Relaxed structures: LiCaAlP2

Biaxial strain was applied to LiCaAlP2 in the (001) plane. Positive strain is tensile. Indices refer to the conventional cell of the ordered crystal (Pmmm). The atoms and the rest of the lattice relaxed, so that the only stress is the imposed one.

LiCaAlP2 (Pmmm), -0.75% biaxial strain in the (001) plane, relaxed in PBE (VASP):
{"group": "Pmmm", "cell": {"a": 3.787, "b": 4.973, "c": 6.387}, "sites": [["Al", "1f", 0.5, 0.5, 0], ["Ca", "1c", 0, 0, 0.5], ["Li", "1h", 0.5, 0.5, 0.5], ["P", "2r", 0, 0.5, 0.2441]]}

LiCaAlP2 (Pmmm), -1.5% biaxial strain in the (001) plane, relaxed in PBE (VASP):
{"group": "Pmmm", "cell": {"a": 3.759, "b": 4.936, "c": 6.445}, "sites": [["Al", "1f", 0.5, 0.5, 0], ["Ca", "1c", 0, 0, 0.5], ["Li", "1h", 0.5, 0.5, 0.5], ["P", "2r", 0, 0.5, 0.2435]]}

LiCaAlP2 (Pmmm), -2.25% biaxial strain in the (001) plane, relaxed in PBE (VASP):
{"group": "Pmmm", "cell": {"a": 3.73, "b": 4.898, "c": 6.494}, "sites": [["Al", "1f", 0.5, 0.5, 0], ["Ca", "1c", 0, 0, 0.5], ["Li", "1h", 0.5, 0.5, 0.5], ["P", "2r", 0, 0.5, 0.2431]]}

LiCaAlP2 (Pmmm), -2.25% biaxial strain in the (001) plane, other dimensions held, relaxed in PBE (VASP):
{"group": "Pmmm", "cell": {"a": 3.73, "b": 4.898, "c": 6.258}, "sites": [["Al", "1f", 0.5, 0.5, 0], ["Ca", "1c", 0, 0, 0.5], ["Li", "1h", 0.5, 0.5, 0.5], ["P", "2r", 0, 0.5, 0.2451]]}
